Relaxed surfaces of Pb2FeRuO6 (I4mm)

Miller indices refer to the conventional cell with roughly a = 5.5 Å, c = 8.7 Å. A slab's termination, or an adsorbate's site, needn't be the most stable one. Unless it was free, the lattice is the bulk crystal's, which may come from another functional.

A (001) slab (4 Fe, 24 O, 8 Pb and 4 Ru atoms), relaxed in r2SCAN with the first 20 atoms held:
40
Lattice="5.4656 0 0 0 5.4656 0 0 0 31.4166" pbc="T T F"
O 2.733 2.733 11.535
Fe 0 0 13.068
Ru 2.733 2.733 13.366
O 1.361 1.361 13.597
O 4.105 1.361 13.597
O 1.361 4.105 13.597
O 4.105 4.105 13.597
Pb 2.733 0 15.189
Pb 0 2.733 15.189
O 2.733 2.733 15.556
O 0 0 15.861
Fe 2.733 2.733 17.394
Ru 0 0 17.691
O 1.372 1.372 17.922
O 4.094 1.372 17.922
O 1.372 4.094 17.922
O 4.094 4.094 17.922
Pb 2.733 0 19.515
Pb 0 2.733 19.515
O 0 0 19.881
O 0 0 7.301
Ru 0 0 9.016
Fe 2.733 2.733 9.243
O 1.372 1.372 9.331
O 4.093 1.372 9.331
O 1.372 4.093 9.331
O 4.093 4.093 9.331
Pb 2.733 0 10.891
Pb 0 2.733 10.891
O 0 0 11.273
O 2.733 2.733 20.3
Fe 0 0 21.697
Ru 2.733 2.733 22.191
O 1.322 1.322 22.383
O 4.144 1.322 22.383
O 1.322 4.144 22.383
O 4.144 4.144 22.383
Pb 2.733 0 23.828
Pb 0 2.733 23.828
O 2.733 2.733 24.127

A (110) slab (6 Fe, 36 O, 12 Pb and 6 Ru atoms), relaxed in r2SCAN:
60
Lattice="7.7295 0 0 0 8.6509 0 0 0 26.0303" pbc="T T F"
O 7.672 2.687 7.178
O 3.807 7.012 7.178
Pb 1.943 0.013 7.4
Pb 5.807 4.339 7.4
O 3.591 0.421 8.971
Ru 0.098 2.529 8.957
O 5.673 2.684 8.982
O 2.016 2.849 9.044
O 7.456 4.747 8.971
Ru 3.963 6.855 8.957
O 1.808 7.009 8.982
O 5.881 7.174 9.044
O 0.306 0.702 9.063
O 4.17 5.028 9.063
Fe 3.804 2.228 9.282
Fe 7.669 6.554 9.282
O 3.849 2.728 11.097
O 0.022 2.786 11.061
Pb 1.883 4.306 11.069
Pb 5.848 4.293 11.062
O 3.887 7.111 11.061
O 7.714 7.053 11.097
Pb 1.983 8.618 11.062
Pb 5.748 8.631 11.069
O 0.009 0.365 13.015
O 3.85 0.691 13.015
Fe 0.004 2.209 13.015
Ru 3.87 2.521 13.015
O 5.8 2.696 13.015
O 1.93 2.794 13.015
O 3.874 4.69 13.015
O 7.715 5.016 13.015
Fe 3.869 6.534 13.015
Ru 0.005 6.847 13.015
O 1.936 7.022 13.015
O 5.794 7.12 13.015
O 3.849 2.728 14.933
O 7.714 7.053 14.933
O 0.022 2.786 14.969
Pb 1.883 4.306 14.962
Pb 5.848 4.293 14.968
O 3.887 7.111 14.969
Pb 1.983 8.618 14.968
Pb 5.748 8.631 14.962
Fe 3.804 2.228 16.749
Fe 7.669 6.554 16.749
O 0.306 0.702 16.967
O 5.673 2.684 17.048
O 2.016 2.849 16.987
O 4.17 5.028 16.968
O 1.808 7.009 17.048
O 5.881 7.174 16.987
O 3.591 0.421 17.059
Ru 0.098 2.529 17.073
O 7.456 4.747 17.059
Ru 3.963 6.855 17.073
Pb 1.943 0.013 18.63
Pb 5.807 4.339 18.63
O 7.672 2.687 18.853
O 3.807 7.012 18.852

A (101) slab (6 Fe, 36 O, 12 Pb and 6 Ru atoms), relaxed in r2SCAN with the first 20 atoms held:
60
Lattice="5.4656 0 0 0 10.2329 0 0 0 27.149" pbc="T T F"
Pb 0 2.208 11.831
Pb 2.733 7.324 11.831
O 1.372 0.135 12.13
O 4.094 0.135 12.13
O 1.361 5.251 12.13
O 4.105 5.251 12.13
O 2.733 2.776 12.189
O 0 7.892 12.189
Ru 2.733 4.323 13.167
Ru 0 9.44 13.167
Pb 2.733 0.748 14.141
Pb 0 5.865 14.141
O 0 1.058 14.337
O 2.733 6.175 14.337
O 1.361 3.786 14.45
O 4.105 3.786 14.45
O 1.372 8.902 14.45
O 4.094 8.902 14.45
Fe 0 2.612 15.318
Fe 2.733 7.728 15.318
Pb 0 4.891 7.224
Pb 2.733 10.007 7.224
O 1.317 2.965 7.512
O 4.149 2.965 7.512
O 1.416 8.081 7.512
O 4.049 8.081 7.512
O 0 0.465 7.705
O 2.733 5.581 7.705
Ru 0 2.077 8.498
Ru 2.733 7.194 8.498
Pb 2.733 3.665 9.324
Pb 0 8.781 9.324
O 0 4.189 9.48
O 2.733 9.306 9.48
O 1.355 1.643 9.89
O 4.111 1.643 9.89
O 1.378 6.759 9.89
O 4.088 6.759 9.89
Fe 2.733 0.5 10.659
Fe 0 5.617 10.659
Pb 2.733 4.409 16.352
Pb 0 9.526 16.351
O 1.348 2.383 16.805
O 4.118 2.383 16.805
O 1.385 7.5 16.805
O 4.081 7.5 16.805
O 0 4.996 16.954
O 2.733 10.112 16.954
Ru 2.733 1.482 17.916
Ru 0 6.598 17.916
Pb 0 3.166 18.627
Pb 2.733 8.282 18.626
O 2.733 3.276 18.974
O 0 8.392 18.975
O 1.413 0.945 19.16
O 4.053 0.945 19.16
O 1.32 6.061 19.16
O 4.146 6.061 19.16
Fe 2.733 4.996 19.364
Fe 0 10.112 19.363

A (211) slab (10 Fe, 60 O, 20 Pb and 10 Ru atoms), relaxed in r2SCAN with the first 32 atoms held:
100
Lattice="10.2329 0 0 -4.3943 10.7366 0 0 0 26.1907" pbc="T T F"
Fe 8.45 0.969 11.185
Fe 6.253 6.338 11.185
Pb 2.93 5.362 11.762
Pb 0.733 10.731 11.762
O -0.609 2.409 11.914
O 4.508 2.415 11.924
O -1.618 5.054 11.944
O -2.806 7.777 11.914
O 2.311 7.783 11.924
O -3.816 10.422 11.944
Ru -0.071 4.212 12.442
Ru -2.268 9.58 12.442
Pb 6.587 3.374 12.938
Pb 4.39 8.742 12.938
O 1.78 3.205 13.038
O -0.417 8.574 13.038
O 3.054 0.435 13.095
O 8.171 0.429 13.086
O 0.857 5.803 13.095
O 5.973 5.797 13.086
Fe 3.334 2.36 13.537
Fe 1.137 7.729 13.537
Pb 0.011 1.385 14.114
Pb -2.186 6.754 14.114
O 5.695 1.076 14.297
O -0.609 3.806 14.276
O 4.508 3.8 14.267
O 3.498 6.445 14.297
O -2.806 9.174 14.276
O 2.311 9.169 14.267
Ru 7.243 0.235 14.794
Ru 5.045 5.603 14.794
O 0.273 0.821 6.406
O 7.311 6.875 6.464
O 8.614 2.61 7.545
Ru 0.023 1.698 7.811
Ru -1.986 7.168 7.82
Pb 6.981 1.113 8.07
O -1.227 8.786 8.134
O 0.891 3.295 8.344
O -0.576 5.975 8.283
O 5.986 3.181 8.42
Pb 4.382 5.972 8.414
O 3.833 8.422 8.426
O 1.715 0.611 8.636
Fe 0.915 5.086 8.914
Fe -1.152 10.479 8.983
O 9.33 0.856 9.272
O 2.27 6.384 9.303
Pb 8.067 4.093 9.428
O 7.345 6.486 9.384
O 4.439 1.104 9.486
Pb 5.834 9.444 9.476
O 3.566 3.849 9.665
O 1.297 9.081 9.714
Ru 5.087 2.855 10.041
Ru 2.853 8.22 10.001
O 6.909 1.737 10.481
Pb 1.793 2.226 10.5
O 4.663 6.995 10.5
O 0.825 4.512 10.734
O -1.316 9.734 10.743
O 6.036 4.437 10.752
Pb -0.551 7.427 10.821
O 3.862 9.734 10.778
O 6.829 4.536 15.282
O 4.655 9.94 15.336
Pb -0.905 10.145 15.305
O 8.2 1.811 15.432
Pb 1.378 4.763 15.356
O 0.904 7.22 15.43
O 5.968 7.169 15.42
O 3.078 1.833 15.457
Fe 8.39 3.804 15.909
Fe 6.169 9.056 15.936
Pb 5.047 2.761 16.372
Pb 2.9 8.018 16.363
O -0.695 5.279 16.481
O 0.502 2.445 16.623
O 4.472 5.177 16.593
O -1.566 8.056 16.641
O -2.836 10.543 16.563
O 2.296 10.639 16.626
Ru -0.148 7.019 17.224
Ru 2.069 1.636 17.296
Pb 8.997 1.153 17.604
O 8.215 3.278 17.735
O 1.529 5.796 17.746
Fe 0.831 10.311 17.657
O 5.882 8.585 17.754
O 3.774 0.553 17.91
O 2.941 3.206 17.893
O 0.859 8.528 17.859
Pb 6.152 6.309 18.034
Fe 3.193 5.052 18.101
Pb -2.48 9.498 18.671
O 1.199 1.088 18.816
Pb -0.253 4.359 18.774
O -0.956 6.542 18.81
O 4.293 5.937 19.17
